Relaxed structures: P-3m1 MgBr2(0001) on P-4m2 HgCdTe2(001) [zincblende (100)]

10 cells of MgBr2(0001) on 6 of HgCdTe2(001), with [1-100] along [110]; the film is strained by +2.3% and −1.6% in the plane and +0.3% along its normal. The learned potential PET-MAD placed the film on the substrate, for up to three pairs of terminations. DFT then relaxed up to 6 Å on each side of the interface, with the rest of the substrate held and the rest of the film rigid, and the same atoms of each slab alone.

The interface (60 Br, 24 Cd, 24 Hg, 30 Mg and 48 Te atoms), relaxed in r2SCAN+rVV10:
186
Lattice="4.6089 4.6089 0 -13.8267 13.8267 0 0 0 56" pbc="T T F"
Hg 0.001 0.001 6.885
Hg -4.608 4.61 6.885
Hg -9.217 9.219 6.885
Te -0.002 2.632 7.003
Te 0.002 6.585 6.992
Te -4.611 7.241 7.003
Te -4.607 11.194 6.992
Te -9.22 11.85 7.003
Te -9.216 15.803 6.992
Cd -2.3 6.905 8.693
Cd 2.303 6.905 8.696
Cd -6.909 11.514 8.693
Cd -2.306 11.514 8.696
Cd -11.518 16.123 8.693
Cd -6.915 16.123 8.696
Te -2.317 4.601 10.327
Te 2.315 4.601 10.328
Te -6.926 9.21 10.327
Te -2.294 9.21 10.328
Te -11.534 13.819 10.327
Te -6.903 13.819 10.328
Hg 0 0 11.975
Hg -4.609 4.609 11.975
Hg 0 4.609 11.975
Hg -9.218 9.218 11.975
Hg -4.609 9.218 11.975
Hg -9.218 13.827 11.975
Te 0 2.304 13.621
Te -4.609 6.913 13.621
Te 0 6.913 13.621
Te -9.218 11.522 13.621
Te -4.609 11.522 13.621
Te -9.218 16.131 13.621
Cd -2.305 2.304 15.253
Cd 2.304 2.304 15.253
Cd -6.913 6.913 15.253
Cd -2.304 6.913 15.253
Cd -11.522 11.522 15.253
Cd -6.913 11.522 15.253
Te -2.304 4.609 16.884
Te 2.304 4.609 16.884
Te -6.913 9.218 16.884
Te -2.304 9.218 16.884
Te -11.522 13.827 16.884
Te -6.913 13.827 16.884
Hg 0 0 18.53
Hg -4.609 4.609 18.53
Hg 0 4.609 18.53
Hg -9.218 9.218 18.53
Hg -4.609 9.218 18.53
Hg -9.218 13.827 18.53
Te 0 2.304 20.176
Te -4.609 6.913 20.176
Te 0 6.913 20.176
Te -9.218 11.522 20.176
Te -4.609 11.522 20.176
Te -9.218 16.131 20.176
Cd -2.305 2.304 21.808
Cd 2.304 2.304 21.808
Cd -6.913 6.913 21.808
Cd -2.304 6.913 21.808
Cd -11.522 11.522 21.808
Cd -6.913 11.522 21.808
Te -2.304 4.609 23.44
Te 2.304 4.609 23.44
Te -6.913 9.218 23.44
Te -2.304 9.218 23.44
Te -11.522 13.827 23.44
Te -6.913 13.827 23.44
Hg 0 0 25.085
Hg -4.609 4.609 25.085
Hg 0 4.609 25.085
Hg -9.218 9.218 25.085
Hg -4.609 9.218 25.085
Hg -9.218 13.827 25.085
Te -0.008 2.317 26.713
Te -4.621 6.929 26.718
Te -0.002 6.9 26.713
Te -9.217 11.538 26.723
Te -4.618 11.505 26.723
Te -9.215 16.115 26.717
Cd -2.309 6.923 28.341
Cd -11.527 16.116 28.341
Cd 2.299 6.909 28.354
Cd -11.523 11.526 28.36
Cd -6.918 11.519 28.372
Cd -2.315 11.511 28.36
Te -2.638 4.62 30.017
Te 2.625 4.591 30.02
Te -7.246 9.203 30.047
Te -1.978 9.21 30.047
Te -11.861 13.83 30.045
Te -6.592 13.835 30.048
Hg -0.007 4.602 30.175
Hg -4.612 9.197 30.22
Hg -9.227 13.834 30.219
Br -6.458 6.493 33.639
Br -2.776 7.391 33.642
Br -5.522 10.181 33.649
Br -11.988 11.993 33.643
Br -11.056 15.711 33.635
Br -0.914 0.968 33.66
Br -0.005 4.637 33.665
Br 0.903 8.305 33.667
Br -9.223 9.243 33.661
Br -8.313 12.917 33.656
Mg 2.159 4.019 35.148
Mg -4.316 5.86 35.138
Mg -7.078 8.625 35.142
Mg -3.382 9.55 35.141
Mg -12.599 14.16 35.13
Mg -8.922 15.081 35.147
Mg -1.553 3.088 35.163
Mg -0.633 6.789 35.163
Mg -9.85 11.38 35.153
Mg -6.145 12.319 35.157
Br 0.613 2.479 36.641
Br -2.17 5.241 36.647
Br -4.929 8.009 36.636
Br -1.252 8.936 36.646
Br -7.689 10.771 36.642
Br -4.002 11.691 36.648
Br -10.465 13.537 36.637
Br -9.528 17.227 36.64
Br 1.52 6.155 36.654
Br -6.782 14.454 36.651
Br -0.077 4.562 39.908
Br 3.61 5.484 39.908
Br -2.842 7.327 39.908
Br 0.845 8.249 39.908
Br -5.607 10.092 39.908
Br -1.92 11.014 39.908
Br -8.373 12.858 39.908
Br -4.686 13.78 39.908
Br -11.138 15.623 39.908
Br -7.451 16.545 39.908
Mg -1.615 3.024 41.403
Mg 2.072 3.946 41.403
Mg -4.38 5.79 41.403
Mg -0.693 6.711 41.403
Mg -7.146 8.555 41.403
Mg -3.459 9.477 41.403
Mg -9.911 11.32 41.403
Mg -6.224 12.242 41.403
Mg -12.677 14.086 41.403
Mg -8.989 15.007 41.403
Br 0.533 2.407 42.896
Br -2.232 5.172 42.896
Br 1.455 6.094 42.896
Br -4.997 7.937 42.896
Br -1.31 8.859 42.896
Br -7.763 10.703 42.896
Br -4.075 11.625 42.896
Br -10.528 13.468 42.896
Br -6.841 14.39 42.896
Br -9.606 17.155 42.896
Br -0.143 4.489 46.16
Br 3.544 5.411 46.16
Br -2.909 7.254 46.16
Br 0.779 8.176 46.16
Br -5.674 10.02 46.16
Br -1.987 10.941 46.16
Br -8.439 12.785 46.16
Br -4.752 13.707 46.16
Br -11.204 15.55 46.16
Br -7.517 16.472 46.16
Mg -1.687 2.95 47.653
Mg 2 3.872 47.653
Mg -4.453 5.716 47.653
Mg -0.766 6.638 47.653
Mg -7.218 8.481 47.653
Mg -3.531 9.403 47.653
Mg -9.983 11.247 47.653
Mg -6.296 12.168 47.653
Mg -12.749 14.012 47.653
Mg -9.062 14.934 47.653
Br 0.459 2.327 49.153
Br -2.306 5.092 49.153
Br 1.381 6.014 49.153
Br -5.071 7.858 49.153
Br -1.384 8.779 49.153
Br -7.837 10.623 49.153
Br -4.149 11.545 49.153
Br -10.602 13.388 49.153
Br -6.915 14.31 49.153
Br -9.68 17.075 49.153

The strained slab of P-3m1 MgBr2(0001) alone (60 Br and 30 Mg atoms), relaxed in r2SCAN+rVV10:
90
Lattice="4.6089 4.6089 0 -13.8267 13.8267 0 0 0 28.8" pbc="T T F"
Br -0.904 0.975 6.648
Br -3.668 3.742 6.649
Br 0.019 4.664 6.65
Br -6.434 6.507 6.649
Br -2.747 7.431 6.649
Br -9.201 9.271 6.648
Br -5.512 10.195 6.649
Br -11.965 12.037 6.649
Br -8.277 12.959 6.649
Br -11.042 15.723 6.65
Mg -1.523 3.123 8.149
Mg 2.163 4.044 8.15
Mg -4.288 5.889 8.149
Mg -0.602 6.811 8.15
Mg -7.055 8.655 8.149
Mg -3.368 9.577 8.15
Mg -9.82 11.419 8.149
Mg -12.586 14.184 8.149
Mg -6.133 12.341 8.151
Mg -8.898 15.105 8.15
Br 0.624 2.498 9.642
Br -2.142 5.264 9.642
Br 1.545 6.187 9.642
Br -4.908 8.031 9.642
Br -1.22 8.954 9.642
Br -7.674 10.796 9.643
Br -3.986 11.72 9.643
Br -10.438 13.559 9.642
Br -6.75 14.484 9.645
Br -9.517 17.247 9.643
Br -0.066 4.572 12.907
Br 3.622 5.493 12.907
Br -2.831 7.337 12.907
Br 0.856 8.259 12.907
Br -5.596 10.102 12.907
Br -1.909 11.024 12.907
Br -8.361 12.868 12.907
Br -4.674 13.789 12.907
Br -11.127 15.633 12.907
Br -7.44 16.555 12.907
Mg -1.604 3.034 14.402
Mg 2.083 3.956 14.402
Mg -4.369 5.8 14.402
Mg -0.682 6.721 14.402
Mg -7.135 8.565 14.402
Mg -3.448 9.487 14.402
Mg -9.9 11.33 14.402
Mg -6.213 12.252 14.402
Mg -12.665 14.095 14.402
Mg -8.978 15.017 14.402
Br 0.545 2.417 15.896
Br -2.221 5.182 15.896
Br 1.466 6.104 15.896
Br -4.986 7.947 15.896
Br -1.299 8.869 15.896
Br -7.751 10.713 15.896
Br -4.064 11.634 15.896
Br -10.517 13.478 15.896
Br -6.83 14.4 15.896
Br -9.595 17.165 15.896
Br -0.132 4.499 19.159
Br 3.555 5.421 19.159
Br -2.897 7.264 19.159
Br 0.79 8.186 19.159
Br -5.663 10.03 19.159
Br -1.976 10.951 19.159
Br -8.428 12.795 19.159
Br -4.741 13.717 19.159
Br -11.193 15.56 19.159
Br -7.506 16.482 19.159
Mg -1.676 2.96 20.652
Mg 2.011 3.882 20.652
Mg -4.442 5.726 20.652
Mg -0.754 6.647 20.652
Mg -7.207 8.491 20.652
Mg -3.52 9.413 20.652
Mg -9.972 11.256 20.652
Mg -6.285 12.178 20.652
Mg -12.738 14.022 20.652
Mg -9.05 14.944 20.652
Br 0.471 2.337 22.152
Br -2.295 5.102 22.152
Br 1.393 6.024 22.152
Br -5.06 7.868 22.152
Br -1.373 8.789 22.152
Br -7.825 10.633 22.152
Br -4.138 11.555 22.152
Br -10.591 13.398 22.152
Br -6.904 14.32 22.152
Br -9.669 17.085 22.152
